Relaxed structures from a DFT study of the reaction O-AlMe2* + H2O → O-AlMe(OH)* + CH4 (co-reactant's ligand exchange; following O-H* + AlMe3 → O-AlMe2* + CH4; the grafted Al is bonded to one O and one OH of the surface) on α-cristobalite SiO2(101) with 4.9 single silanols per nm²

They can include metastable forms and reference structures, such as a clean host or a free molecule. Learned potentials proposed many of the starting structures, and made any amorphous part.

A slab (AlC2H23O65Si32), relaxed in r2SCAN+rVV10 with the first 40 atoms held:
123
Lattice="12.8567 0 0 -2.0524 12.6918 0 0 0 25" pbc="T T F"
H 7.08 2.814 6
H 3.353 5.987 6
H -0.375 9.16 6
H 8.755 12.333 6
H 1.73 0.184 6.474
H 10.859 3.357 6.474
H 7.132 6.53 6.474
H 3.405 9.703 6.474
O 5.86 1.102 7.332
O 2.133 4.275 7.332
O 11.262 7.448 7.332
O 7.535 10.621 7.332
Si 6.589 2.542 7.355
Si 2.862 5.715 7.355
Si -0.866 8.888 7.355
Si 8.264 12.061 7.355
Si 2.254 0.295 7.843
O 9.267 0.518 7.774
Si 11.383 3.467 7.843
O 5.539 3.691 7.774
Si 7.656 6.64 7.843
O 1.812 6.864 7.774
Si 3.929 9.813 7.843
O 10.941 10.037 7.774
O 0 2.816 7.898
O 9.129 5.989 7.898
O 5.402 9.162 7.898
O 1.675 12.335 7.898
Si 5.232 0.017 8.345
O 2.383 1.84 8.29
Si 1.505 3.19 8.345
O 11.512 5.013 8.29
Si 10.634 6.363 8.345
O 7.785 8.186 8.29
Si 6.907 9.536 8.345
O 4.058 11.358 8.29
O 7.806 2.577 8.414
O 4.078 5.75 8.414
O 0.351 8.923 8.414
O 9.481 12.096 8.414
Si 9.11 1.723 8.842
O 10.408 2.681 8.863
Si 5.378 4.891 8.855
O 6.679 5.849 8.864
Si 1.647 8.065 8.851
O 2.956 9.014 8.865
Si 10.776 11.236 8.851
O -0.775 12.189 8.865
O 5.272 0.631 9.84
O 1.54 3.837 9.82
O 10.667 7.016 9.817
O 6.903 10.152 9.841
O 8.954 1.141 10.34
O 1.425 7.487 10.342
O 10.531 10.661 10.338
O 5.2 4.315 10.356
O 0.165 2.111 11.226
O 9.194 5.356 11.203
O 1.807 11.615 11.239
Si 4.614 0.346 11.288
Si 0.902 3.552 11.27
Si 10 6.758 11.256
Si 6.294 9.923 11.314
O 5.51 8.506 11.351
O 3.596 1.55 11.64
O -0.152 4.722 11.629
O 8.989 7.962 11.613
O 5.288 11.134 11.685
Si 9.481 1.393 11.848
Si 11.097 10.819 11.847
Si 5.688 4.491 11.893
Si 1.919 7.662 11.873
O -0.298 10.161 11.945
O 3.395 7.026 12.044
O 10.933 0.754 12.114
O 7.172 3.899 12.117
O 9.593 2.959 12.205
Si 8.714 4.307 12.346
O 5.78 6.055 12.299
O 2.057 9.205 12.312
O -1.616 12.376 12.255
O 5.779 0.377 12.425
Si 12.493 1.079 12.366
O 2.075 3.582 12.382
O 11.161 6.738 12.381
Si 4.914 7.411 12.389
O 7.481 9.967 12.409
Si 1.207 10.597 12.371
O 8.414 0.651 12.811
Si 3.374 2.694 12.765
O 4.663 3.673 12.839
Si -0.385 5.867 12.753
O 0.898 6.846 12.83
Si 8.787 9.079 12.768
O 10.076 10.051 12.845
Si 5.113 12.328 12.759
O -0.14 1.758 13.83
O 8.94 4.977 13.813
O 1.323 11.283 13.795
O 4.961 8.023 13.909
H 9.847 4.944 14.149
H 0.768 1.727 14.168
O 2.994 2.017 14.194
O -0.757 5.171 14.178
O 8.432 8.373 14.189
H 5.84 8.114 14.3
O 5.023 11.721 14.288
H 3.411 1.183 14.443
H -0.35 4.322 14.379
H 8.815 7.508 14.367
H 3.582 9.108 14.845
H 5.798 11.893 14.829
H 4.007 10.605 14.935
H 0.642 8.28 15.209
O 3.353 9.946 15.281
Al 1.588 10.671 15.435
H -0.606 9.387 15.747
C 0.454 9.137 15.866
H 4.714 0.187 16.231
C 1.87 12.217 16.606
H 3.021 0.14 16.705
H 0.579 8.783 16.892
H 2.16 11.939 17.623

A slab (AlC2H23O65Si32), relaxed in r2SCAN+rVV10 with the first 40 atoms held:
123
Lattice="12.8567 0 0 -2.0524 12.6918 0 0 0 25" pbc="T T F"
H 7.08 2.814 6
H 3.353 5.987 6
H -0.375 9.16 6
H 8.755 12.333 6
H 1.73 0.184 6.474
H 10.859 3.357 6.474
H 7.132 6.53 6.474
H 3.405 9.703 6.474
O 5.86 1.102 7.332
O 2.133 4.275 7.332
O 11.262 7.448 7.332
O 7.535 10.621 7.332
Si 6.589 2.542 7.355
Si 2.862 5.715 7.355
Si -0.866 8.888 7.355
Si 8.264 12.061 7.355
Si 2.254 0.295 7.843
O 9.267 0.518 7.774
Si 11.383 3.467 7.843
O 5.539 3.691 7.774
Si 7.656 6.64 7.843
O 1.812 6.864 7.774
Si 3.929 9.813 7.843
O 10.941 10.037 7.774
O 0 2.816 7.898
O 9.129 5.989 7.898
O 5.402 9.162 7.898
O 1.675 12.335 7.898
Si 5.232 0.017 8.345
O 2.383 1.84 8.29
Si 1.505 3.19 8.345
O 11.512 5.013 8.29
Si 10.634 6.363 8.345
O 7.785 8.186 8.29
Si 6.907 9.536 8.345
O 4.058 11.358 8.29
O 7.806 2.577 8.414
O 4.078 5.75 8.414
O 0.351 8.923 8.414
O 9.481 12.096 8.414
Si 1.645 8.064 8.846
Si 9.105 1.719 8.856
O 10.407 2.675 8.864
Si 5.377 4.891 8.854
O 6.679 5.849 8.865
O 2.957 9.011 8.867
Si 10.786 11.239 8.852
O -0.776 12.201 8.861
O 5.252 0.687 9.812
O 1.535 3.843 9.815
O 10.649 7.004 9.826
O 6.908 10.143 9.841
O 1.397 7.476 10.327
O 8.928 1.149 10.362
O 5.19 4.322 10.356
O 10.636 10.658 10.351
O 0.086 2.164 11.214
O 9.227 5.326 11.248
O 1.83 11.639 11.181
Si 4.594 0.395 11.255
Si 0.87 3.58 11.253
Si 10.009 6.745 11.279
Si 6.315 9.915 11.32
O 5.548 8.492 11.389
O 3.553 1.567 11.642
O -0.153 4.779 11.599
O 8.991 7.943 11.654
O 5.284 11.11 11.671
Si 1.924 7.662 11.841
Si 9.428 1.35 11.893
Si 5.672 4.495 11.893
Si -1.695 10.879 11.872
O 3.392 6.994 11.977
O 10.899 0.74 12.131
O 7.154 3.9 12.112
O -0.225 10.278 12.121
O 2.107 9.209 12.24
O -1.614 12.449 12.238
O 9.53 2.911 12.286
O 5.769 6.051 12.32
O 5.788 0.452 12.355
Si 12.45 1.122 12.361
O 2.035 3.596 12.371
Si 8.693 4.289 12.38
O 11.178 6.767 12.395
Si 4.894 7.4 12.387
O 7.524 9.985 12.39
Si 1.337 10.638 12.381
Si 5.039 12.291 12.744
Si 3.337 2.72 12.764
O 4.639 3.679 12.833
Si -0.368 5.893 12.755
O 0.911 6.882 12.837
Si 8.841 9.113 12.763
O 10.113 10.098 12.824
O 8.388 0.551 12.855
O -0.177 1.81 13.82
O 8.88 4.981 13.844
O 1.707 11.333 13.758
O 4.952 8.017 13.902
H 0.726 1.756 14.165
O 2.93 2.092 14.202
H 9.777 4.961 14.205
O -0.711 5.17 14.171
O 8.594 8.498 14.248
O 4.661 11.609 14.202
H -0.348 4.29 14.32
H 8.61 7.543 14.358
H 4.14 8.064 14.422
H 5.388 11.006 14.645
H 3.521 1.48 14.659
H 5.96 9.173 14.834
Al 2.906 11.381 15.041
H 7.212 9.986 15.162
H 2.597 8.835 15.26
O 6.253 9.995 15.274
H 5.214 1.228 15.603
C 2.993 9.621 15.919
C 4.841 0.33 16.113
H 3.971 9.313 16.299
H 3.842 0.552 16.506
H 2.324 9.613 16.786
H 5.483 0.229 16.995

A slab (AlC2H23O65Si32), relaxed in r2SCAN+rVV10 with the first 40 atoms held:
123
Lattice="12.8567 0 0 -2.0524 12.6918 0 0 0 25" pbc="T T F"
H 7.08 2.814 6
H 3.353 5.987 6
H -0.375 9.16 6
H 8.755 12.333 6
H 1.73 0.184 6.474
H 10.859 3.357 6.474
H 7.132 6.53 6.474
H 3.405 9.703 6.474
O 5.86 1.102 7.332
O 2.133 4.275 7.332
O 11.262 7.448 7.332
O 7.535 10.621 7.332
Si 6.589 2.542 7.355
Si 2.862 5.715 7.355
Si -0.866 8.888 7.355
Si 8.264 12.061 7.355
Si 2.254 0.295 7.843
O 9.267 0.518 7.774
Si 11.383 3.467 7.843
O 5.539 3.691 7.774
Si 7.656 6.64 7.843
O 1.812 6.864 7.774
Si 3.929 9.813 7.843
O 10.941 10.037 7.774
O 0 2.816 7.898
O 9.129 5.989 7.898
O 5.402 9.162 7.898
O 1.675 12.335 7.898
Si 5.232 0.017 8.345
O 2.383 1.84 8.29
Si 1.505 3.19 8.345
O 11.512 5.013 8.29
Si 10.634 6.363 8.345
O 7.785 8.186 8.29
Si 6.907 9.536 8.345
O 4.058 11.358 8.29
O 7.806 2.577 8.414
O 4.078 5.75 8.414
O 0.351 8.923 8.414
O 9.481 12.096 8.414
Si 9.103 1.72 8.847
Si 5.381 4.895 8.842
O 10.411 2.67 8.866
O 6.682 5.85 8.864
Si 1.649 8.064 8.852
O 2.953 9.018 8.863
Si 10.778 11.237 8.851
O -0.778 12.195 8.866
O 5.244 0.653 9.829
O 10.689 7.009 9.82
O 6.922 10.179 9.825
O 1.531 3.787 9.851
O 8.878 1.159 10.343
O 5.212 4.302 10.332
O 1.459 7.464 10.34
O 10.561 10.657 10.341
O 9.33 5.258 11.199
Si 4.635 0.376 11.299
O 0.151 2.101 11.333
Si 0.926 3.522 11.319
Si 10.053 6.706 11.264
O 5.516 8.518 11.277
Si 6.303 9.931 11.295
O 1.805 11.657 11.271
O 8.99 7.856 11.636
O 3.623 1.586 11.688
O -0.112 4.703 11.693
O 5.303 11.133 11.681
Si 5.768 4.535 11.832
Si 9.435 1.308 11.852
Si 2.001 7.674 11.854
Si 11.113 10.77 11.858
O 10.899 0.636 11.955
O 7.23 3.887 12.041
O 3.462 7.012 12.033
O -0.266 10.155 11.974
O 5.888 6.095 12.201
O 2.125 9.227 12.237
O 9.617 2.863 12.28
Si 8.772 4.24 12.332
O -1.644 12.323 12.324
O 5.823 0.428 12.391
Si 12.414 0.995 12.354
O 2.095 3.539 12.441
O 11.223 6.719 12.384
Si 4.986 7.434 12.36
O 7.506 9.914 12.375
Si 1.252 10.591 12.381
Si 3.475 2.771 12.771
O 4.735 3.77 12.814
Si -0.297 5.897 12.768
O 0.97 6.887 12.836
Si 8.788 9.011 12.759
O 10.094 9.963 12.82
Si 5.085 12.273 12.817
O 8.424 0.563 12.856
O 8.936 4.949 13.796
O 1.398 11.219 13.824
O 12.565 1.52 13.899
O 5.071 8.016 13.866
H 12.347 2.432 14.115
H 9.811 4.883 14.196
O -0.546 5.165 14.213
H 5.931 8.275 14.213
O 8.45 8.321 14.19
O 3.344 2.185 14.303
H 8.68 7.391 14.289
O 4.909 11.669 14.302
H 4.043 11.319 14.536
H 4.17 2.166 14.796
H 0.906 0.418 14.928
H 2.33 1.041 14.955
H -0.249 5.629 14.999
H -1.524 10.034 15.157
O 1.789 0.296 15.318
Al 0.702 11.344 15.436
H -0.206 8.97 15.605
C -0.637 9.961 15.794
H 2.766 12.622 16.37
C 2.12 11.803 16.709
H -0.987 9.959 16.83
H 2.788 10.956 16.905
H 1.72 12.104 17.682

A slab (AlC2H23O65Si32), relaxed in r2SCAN+rVV10 with the first 40 atoms held:
123
Lattice="12.8567 0 0 -2.0524 12.6918 0 0 0 25" pbc="T T F"
H 7.08 2.814 6
H 3.353 5.987 6
H -0.375 9.16 6
H 8.755 12.333 6
H 1.73 0.184 6.474
H 10.859 3.357 6.474
H 7.132 6.53 6.474
H 3.405 9.703 6.474
O 5.86 1.102 7.332
O 2.133 4.275 7.332
O 11.262 7.448 7.332
O 7.535 10.621 7.332
Si 6.589 2.542 7.355
Si 2.862 5.715 7.355
Si -0.866 8.888 7.355
Si 8.264 12.061 7.355
Si 2.254 0.294 7.843
O 9.266 0.518 7.774
Si 11.383 3.467 7.843
O 5.539 3.691 7.774
Si 7.656 6.64 7.843
O 1.812 6.864 7.774
Si 3.929 9.813 7.843
O 10.942 10.037 7.774
O 0 2.816 7.898
O 9.129 5.989 7.898
O 5.402 9.162 7.898
O 1.675 12.335 7.898
Si 5.232 0.017 8.345
O 2.383 1.84 8.29
Si 1.505 3.19 8.345
O 11.512 5.013 8.29
Si 10.634 6.363 8.345
O 7.785 8.186 8.29
Si 6.907 9.536 8.345
O 4.058 11.358 8.29
O 7.806 2.577 8.414
O 4.078 5.75 8.414
O 0.351 8.923 8.414
O 9.48 12.096 8.414
Si 1.646 8.065 8.847
Si 9.106 1.719 8.857
O 10.407 2.675 8.864
Si 5.377 4.892 8.854
O 6.679 5.849 8.865
O 2.956 9.012 8.866
Si 10.785 11.239 8.852
O -0.776 12.201 8.861
O 5.251 0.687 9.812
O 1.533 3.844 9.815
O 10.65 7.005 9.825
O 6.908 10.146 9.841
O 1.403 7.475 10.329
O 8.929 1.149 10.364
O 5.189 4.322 10.356
O 10.634 10.658 10.351
O 0.076 2.174 11.218
O 9.217 5.333 11.244
O 1.814 11.651 11.184
Si 4.587 0.403 11.253
Si 0.864 3.588 11.254
Si 10.002 6.75 11.275
Si 6.307 9.919 11.317
O 5.532 8.5 11.378
O 3.553 1.583 11.633
O -0.155 4.79 11.595
O 8.986 7.951 11.643
O 5.281 11.119 11.667
Si 1.919 7.671 11.846
Si 9.423 1.356 11.895
Si 5.667 4.501 11.893
Si -1.704 10.883 11.873
O 3.385 7.002 12
O 10.893 0.747 12.141
O 7.148 3.905 12.119
O -0.235 10.282 12.129
O 2.101 9.221 12.234
O -1.62 12.455 12.232
O 9.525 2.919 12.283
O 5.767 6.06 12.31
O 5.779 0.457 12.355
Si 12.445 1.128 12.364
O 2.028 3.603 12.373
Si 8.688 4.296 12.38
O 11.166 6.77 12.395
Si 4.893 7.409 12.388
O 7.51 9.979 12.395
Si 1.327 10.646 12.383
Si 5.032 12.298 12.742
Si 3.332 2.729 12.761
O 4.631 3.692 12.835
Si -0.376 5.902 12.754
O 0.899 6.897 12.838
Si 8.833 9.113 12.761
O 10.099 10.107 12.823
O 8.379 0.56 12.856
O -0.175 1.811 13.824
O 8.88 4.992 13.841
O 1.7 11.338 13.761
O 4.977 8.03 13.9
H 0.732 1.761 14.163
O 2.928 2.089 14.195
H 9.779 4.977 14.197
O -0.72 5.176 14.168
O 8.601 8.486 14.242
O 4.653 11.614 14.2
H -0.35 4.3 14.323
H 8.598 7.528 14.34
H 4.175 8.078 14.434
H 3.516 1.468 14.642
H 5.381 11.016 14.645
H 5.998 9.19 14.823
Al 2.902 11.383 15.041
H 2.621 8.834 15.234
H 7.219 10.041 15.187
O 6.259 10.016 15.278
H 5.206 1.229 15.622
C 3.001 9.617 15.905
C 4.83 0.327 16.121
H 3.981 9.32 16.288
H 3.828 0.545 16.505
H 2.327 9.588 16.768
H 5.463 0.22 17.008

A slab (AlCH19O65Si32), relaxed in r2SCAN+rVV10 with the first 40 atoms held:
118
Lattice="12.8567 0 0 -2.0524 12.6918 0 0 0 25" pbc="T T F"
H 7.08 2.814 6
H 3.353 5.987 6
H -0.375 9.16 6
H 8.755 12.333 6
H 1.73 0.184 6.474
H 10.859 3.357 6.474
H 7.132 6.53 6.474
H 3.405 9.703 6.474
O 5.86 1.102 7.332
O 2.133 4.275 7.332
O 11.262 7.448 7.332
O 7.535 10.621 7.332
Si 6.589 2.542 7.355
Si 2.862 5.715 7.355
Si -0.866 8.888 7.355
Si 8.264 12.061 7.355
Si 2.254 0.295 7.843
O 9.267 0.518 7.774
Si 11.383 3.467 7.843
O 5.539 3.691 7.774
Si 7.656 6.64 7.843
O 1.812 6.864 7.774
Si 3.929 9.813 7.843
O 10.941 10.037 7.774
O 0 2.816 7.898
O 9.129 5.989 7.898
O 5.402 9.162 7.898
O 1.675 12.335 7.898
Si 5.232 0.017 8.345
O 2.383 1.84 8.29
Si 1.505 3.19 8.345
O 11.512 5.013 8.29
Si 10.634 6.363 8.345
O 7.785 8.186 8.29
Si 6.907 9.536 8.345
O 4.058 11.358 8.29
O 7.806 2.577 8.414
O 4.078 5.75 8.414
O 0.351 8.923 8.414
O 9.481 12.096 8.414
Si 9.106 1.719 8.856
O 10.407 2.675 8.866
Si 5.378 4.894 8.856
O 6.681 5.849 8.862
Si 1.649 8.063 8.85
O 2.952 9.02 8.863
Si 10.782 11.237 8.856
O -0.777 12.197 8.862
O 5.217 0.672 9.819
O 1.516 3.834 9.821
O 10.648 7.004 9.824
O 6.939 10.19 9.817
O 1.456 7.458 10.334
O 8.923 1.152 10.365
O 5.196 4.351 10.367
O 10.606 10.655 10.354
O 9.187 5.352 11.249
O 5.452 8.527 11.2
Si 6.254 9.931 11.244
Si 4.517 0.465 11.258
O 0.039 2.199 11.251
Si 0.834 3.613 11.261
Si 9.97 6.771 11.263
O 1.674 11.75 11.258
O 3.556 1.703 11.616
O -0.184 4.832 11.57
O 8.949 7.982 11.585
O 5.224 11.139 11.572
Si 9.385 1.368 11.905
Si 5.642 4.574 11.91
Si 1.914 7.718 11.866
Si 11.068 10.879 11.895
O 3.388 7.115 12.14
O 10.853 0.779 12.192
O 7.111 3.965 12.179
O 2.041 9.289 12.169
O -0.327 10.276 12.188
O -1.692 12.452 12.241
O 5.727 0.471 12.35
O 9.461 2.929 12.292
O 5.771 6.143 12.292
Si 12.413 1.147 12.396
O 1.98 3.654 12.395
Si 8.662 4.328 12.399
O 11.123 6.803 12.398
Si 4.927 7.515 12.361
O 7.393 9.96 12.39
Si 1.23 10.673 12.41
Si -0.403 5.941 12.733
Si 8.726 9.101 12.738
Si 4.981 12.298 12.657
O 8.323 0.549 12.839
Si 3.307 2.808 12.792
O 0.862 6.945 12.824
O 9.988 10.104 12.827
O 4.58 3.812 12.852
O 5.154 8.28 13.794
O 1.604 11.269 13.832
O -0.175 1.811 13.857
O 8.915 5.018 13.855
O -0.747 5.206 14.146
O 4.558 11.49 14.08
H 0.742 1.777 14.171
O 2.952 2.131 14.204
H 9.828 4.984 14.175
H 6.044 8.192 14.165
O 8.37 8.375 14.152
H 4.916 10.588 14.162
H -0.329 4.356 14.321
H 8.736 7.498 14.307
H 3.628 1.561 14.67
Al 2.817 11.601 15.017
O 4.749 0.61 15.363
H 3.334 9.31 16.021
H 5.178 1.009 16.119
C 3.111 10.302 16.426
H 2.224 10.188 17.053
H 3.937 10.57 17.091

A slab (AlCH19O65Si32), relaxed in r2SCAN+rVV10 with the first 40 atoms held:
118
Lattice="12.8567 0 0 -2.0524 12.6918 0 0 0 25" pbc="T T F"
H 7.08 2.814 6
H 3.353 5.987 6
H -0.375 9.16 6
H 8.755 12.333 6
H 1.73 0.184 6.474
H 10.859 3.357 6.474
H 7.132 6.53 6.474
H 3.405 9.703 6.474
O 5.86 1.102 7.332
O 2.133 4.275 7.332
O 11.262 7.448 7.332
O 7.535 10.621 7.332
Si 6.589 2.542 7.355
Si 2.862 5.715 7.355
Si -0.866 8.888 7.355
Si 8.264 12.061 7.355
Si 2.254 0.295 7.843
O 9.267 0.518 7.774
Si 11.383 3.467 7.843
O 5.539 3.691 7.774
Si 7.656 6.64 7.843
O 1.812 6.864 7.774
Si 3.929 9.813 7.843
O 10.941 10.037 7.774
O 0 2.816 7.898
O 9.129 5.989 7.898
O 5.402 9.162 7.898
O 1.675 12.335 7.898
Si 5.232 0.017 8.345
O 2.383 1.84 8.29
Si 1.505 3.19 8.345
O 11.512 5.013 8.29
Si 10.634 6.363 8.345
O 7.785 8.186 8.29
Si 6.907 9.536 8.345
O 4.058 11.358 8.29
O 7.806 2.577 8.414
O 4.078 5.75 8.414
O 0.351 8.923 8.414
O 9.481 12.096 8.414
Si 1.644 8.062 8.846
Si 9.107 1.72 8.856
O 10.407 2.675 8.865
Si 5.377 4.895 8.856
O 6.681 5.849 8.863
O 2.953 9.013 8.865
Si 10.784 11.237 8.854
O -0.776 12.198 8.861
O 5.229 0.672 9.819
O 1.532 3.838 9.818
O 10.648 7.005 9.823
O 6.948 10.155 9.835
O 1.399 7.455 10.319
O 8.928 1.155 10.368
O 5.186 4.359 10.37
O 10.623 10.656 10.35
O 0.064 2.182 11.226
O 9.205 5.345 11.25
O 1.745 11.692 11.242
Si 4.549 0.428 11.261
Si 0.856 3.595 11.256
Si 9.989 6.766 11.27
O 5.477 8.512 11.27
Si 6.305 9.902 11.286
O 3.56 1.639 11.637
O -0.168 4.801 11.579
O 8.972 7.972 11.613
O 5.28 11.119 11.605
Si 1.906 7.669 11.838
Si 9.411 1.37 11.903
Si 5.643 4.548 11.914
Si -1.75 10.882 11.884
O 3.375 7.013 12.005
O 7.121 3.948 12.144
O 10.88 0.774 12.171
O 2.07 9.23 12.182
O -0.288 10.266 12.158
O -1.645 12.455 12.229
O 5.763 0.45 12.348
O 9.483 2.93 12.297
Si 12.441 1.138 12.377
O 2.005 3.619 12.388
Si 8.667 4.321 12.391
O 5.745 6.108 12.355
O 11.152 6.781 12.391
Si 4.88 7.469 12.351
O 7.44 9.917 12.431
Si 1.274 10.63 12.396
Si -0.391 5.908 12.742
Si 5.025 12.292 12.667
O 8.357 0.553 12.848
Si 3.318 2.761 12.797
O 0.885 6.902 12.833
Si 8.8 9.089 12.784
O 10.028 10.133 12.823
O 4.602 3.753 12.853
O -0.157 1.817 13.835
O 4.989 8.276 13.774
O 1.646 11.234 13.816
O 8.864 5.016 13.852
O 4.604 11.505 14.104
H 0.755 1.771 14.163
O 2.956 2.104 14.218
H 9.772 5.055 14.183
O -0.735 5.171 14.152
O 8.671 8.388 14.233
H 5.009 10.628 14.216
H -0.373 4.289 14.294
H 8.485 7.444 14.253
H 4.747 7.808 14.577
H 3.622 1.528 14.685
Al 2.85 11.568 15.006
O 4.742 0.566 15.387
H 3.159 9.226 15.97
H 5.192 0.97 16.129
C 3.14 10.236 16.393
H 4.07 10.375 16.952
H 2.329 10.238 17.126

A slab (AlCH19O65Si32), relaxed in r2SCAN+rVV10 with the first 40 atoms held:
118
Lattice="12.8567 0 0 -2.0524 12.6918 0 0 0 25" pbc="T T F"
H 7.08 2.814 6
H 3.353 5.987 6
H -0.375 9.16 6
H 8.755 12.333 6
H 1.73 0.184 6.474
H 10.859 3.357 6.474
H 7.132 6.53 6.474
H 3.405 9.703 6.474
O 5.86 1.102 7.332
O 2.133 4.275 7.332
O 11.262 7.448 7.332
O 7.535 10.621 7.332
Si 6.589 2.542 7.355
Si 2.862 5.715 7.355
Si -0.866 8.888 7.355
Si 8.264 12.061 7.355
Si 2.254 0.295 7.843
O 9.267 0.518 7.774
Si 11.383 3.467 7.843
O 5.539 3.691 7.774
Si 7.656 6.64 7.843
O 1.812 6.864 7.774
Si 3.929 9.813 7.843
O 10.941 10.037 7.774
O 0 2.816 7.898
O 9.129 5.989 7.898
O 5.402 9.162 7.898
O 1.675 12.335 7.898
Si 5.232 0.017 8.345
O 2.383 1.84 8.29
Si 1.505 3.19 8.345
O 11.512 5.013 8.29
Si 10.634 6.363 8.345
O 7.785 8.186 8.29
Si 6.907 9.536 8.345
O 4.058 11.358 8.29
O 7.806 2.577 8.414
O 4.078 5.75 8.414
O 0.351 8.923 8.414
O 9.481 12.096 8.414
Si 9.106 1.72 8.85
Si 1.647 8.062 8.848
O 10.407 2.675 8.865
Si 5.376 4.894 8.855
O 6.681 5.846 8.863
O 2.951 9.018 8.864
Si 10.784 11.238 8.853
O -0.776 12.2 8.861
O 5.248 0.672 9.822
O 1.534 3.84 9.818
O 10.626 7.001 9.828
O 6.937 10.158 9.833
O 1.42 7.451 10.323
O 8.924 1.138 10.35
O 5.178 4.335 10.359
O 10.632 10.663 10.354
O 0.059 2.194 11.222
O 1.744 11.689 11.212
Si 4.558 0.417 11.254
Si 0.851 3.606 11.254
O 9.191 5.372 11.298
Si 9.98 6.787 11.291
O 5.488 8.491 11.271
Si 6.286 9.893 11.28
O 3.56 1.623 11.629
O -0.163 4.813 11.586
O 8.979 8.007 11.641
O 5.256 11.115 11.594
Si 1.929 7.668 11.843
Si 9.419 1.369 11.875
Si 5.659 4.538 11.895
Si -1.739 10.897 11.886
O 3.393 7.022 12.039
O 10.883 0.755 12.139
O 7.124 3.901 12.113
O 9.505 2.929 12.249
O 2.084 9.236 12.171
O -0.278 10.281 12.169
O -1.626 12.473 12.226
O 5.778 6.093 12.307
O 5.747 0.433 12.373
Si 12.433 1.142 12.363
O 2.005 3.614 12.388
Si 8.659 4.302 12.399
O 11.162 6.802 12.392
Si 4.91 7.456 12.393
O 7.429 9.952 12.418
Si 1.289 10.632 12.375
Si -0.385 5.926 12.747
Si 5.035 12.296 12.653
O 8.363 0.559 12.823
Si 3.327 2.765 12.761
O 4.61 3.741 12.841
O 0.892 6.916 12.833
Si 8.791 9.14 12.794
O 10.039 10.161 12.833
O -0.197 1.824 13.826
O 5.111 8.126 13.843
O 1.698 11.266 13.783
O 8.801 4.912 13.892
O 4.672 11.547 14.123
H 0.706 1.783 14.169
O 2.952 2.091 14.194
H 9.691 5.106 14.211
O -0.713 5.194 14.161
H -0.401 4.29 14.28
O 8.672 8.506 14.275
H 7.971 7.867 14.43
H 4.399 8.555 14.378
H 5.281 10.84 14.391
H 3.501 1.387 14.552
Al 2.948 11.199 14.978
O 3.465 9.574 15.365
H 5.122 0.869 15.979
H 3.131 9.093 16.121
C 2.75 12.575 16.338
H 1.718 12.679 16.685
H 3.361 12.378 17.223

A slab (AlCH19O65Si32), relaxed in r2SCAN+rVV10 with the first 40 atoms held:
118
Lattice="12.8567 0 0 -2.0524 12.6918 0 0 0 25" pbc="T T F"
H 7.08 2.814 6
H 3.353 5.987 6
H -0.375 9.16 6
H 8.755 12.333 6
H 1.73 0.184 6.474
H 10.859 3.357 6.474
H 7.132 6.53 6.474
H 3.405 9.703 6.474
O 5.86 1.102 7.332
O 2.133 4.275 7.332
O 11.262 7.448 7.332
O 7.535 10.621 7.332
Si 6.589 2.542 7.355
Si 2.862 5.715 7.355
Si -0.866 8.888 7.355
Si 8.264 12.061 7.355
Si 2.254 0.294 7.843
O 9.266 0.518 7.774
Si 11.383 3.467 7.843
O 5.539 3.691 7.774
Si 7.656 6.64 7.843
O 1.812 6.864 7.774
Si 3.929 9.813 7.843
O 10.942 10.037 7.774
O 0 2.816 7.898
O 9.129 5.989 7.898
O 5.402 9.162 7.898
O 1.675 12.335 7.898
Si 5.232 0.017 8.345
O 2.383 1.84 8.29
Si 1.505 3.19 8.345
O 11.512 5.013 8.29
Si 10.634 6.363 8.345
O 7.785 8.186 8.29
Si 6.907 9.536 8.345
O 4.058 11.358 8.29
O 7.806 2.577 8.414
O 4.078 5.75 8.414
O 0.351 8.923 8.414
O 9.48 12.096 8.414
Si 1.645 8.063 8.846
Si 9.107 1.719 8.857
O 10.407 2.674 8.865
Si 5.377 4.895 8.857
O 6.681 5.848 8.864
O 2.954 9.013 8.865
Si 10.784 11.237 8.854
O -0.776 12.199 8.861
O 5.229 0.672 9.819
O 1.531 3.836 9.819
O 10.649 7.007 9.823
O 6.948 10.156 9.835
O 1.401 7.455 10.319
O 10.622 10.653 10.349
O 8.928 1.156 10.368
O 5.186 4.36 10.371
O 0.065 2.183 11.234
O 9.207 5.344 11.248
O 1.745 11.694 11.242
Si 4.549 0.429 11.261
Si 0.857 3.596 11.259
Si 9.989 6.766 11.269
O 5.476 8.515 11.268
Si 6.306 9.904 11.285
O 3.561 1.64 11.638
O -0.165 4.803 11.583
O 8.971 7.969 11.614
O 5.282 11.122 11.606
Si 1.91 7.671 11.836
Si 9.413 1.37 11.903
Si 5.645 4.549 11.914
Si -1.749 10.878 11.883
O 3.379 7.015 12.002
O 7.124 3.95 12.144
O 10.88 0.771 12.17
O 2.075 9.233 12.178
O -0.286 10.263 12.156
O -1.645 12.451 12.226
O 5.763 0.45 12.349
O 9.486 2.93 12.298
Si 12.441 1.134 12.38
O 2.008 3.621 12.39
Si 8.67 4.321 12.389
O 5.748 6.109 12.355
O 11.153 6.783 12.39
Si 4.884 7.47 12.351
O 7.442 9.921 12.428
Si 1.275 10.63 12.395
Si -0.388 5.914 12.743
Si 5.026 12.295 12.668
O 8.357 0.556 12.848
Si 3.321 2.761 12.798
O 0.888 6.906 12.831
Si 8.797 9.087 12.783
O 10.031 10.126 12.823
O 4.605 3.753 12.853
O -0.156 1.802 13.842
O 8.873 5.019 13.849
O 4.994 8.277 13.773
O 1.647 11.235 13.815
O 4.606 11.511 14.107
H 0.757 1.757 14.167
O 2.96 2.107 14.22
H 9.78 5.031 14.186
O -0.734 5.186 14.157
O 8.651 8.386 14.232
H 5.02 10.64 14.231
H -0.342 4.322 14.322
H 8.554 7.428 14.254
H 4.853 7.787 14.586
H 3.623 1.528 14.687
Al 2.85 11.564 15.007
O 4.739 0.559 15.396
H 3.127 9.214 15.952
H 5.194 0.963 16.133
C 3.149 10.221 16.382
H 4.1 10.331 16.91
H 2.363 10.241 17.142
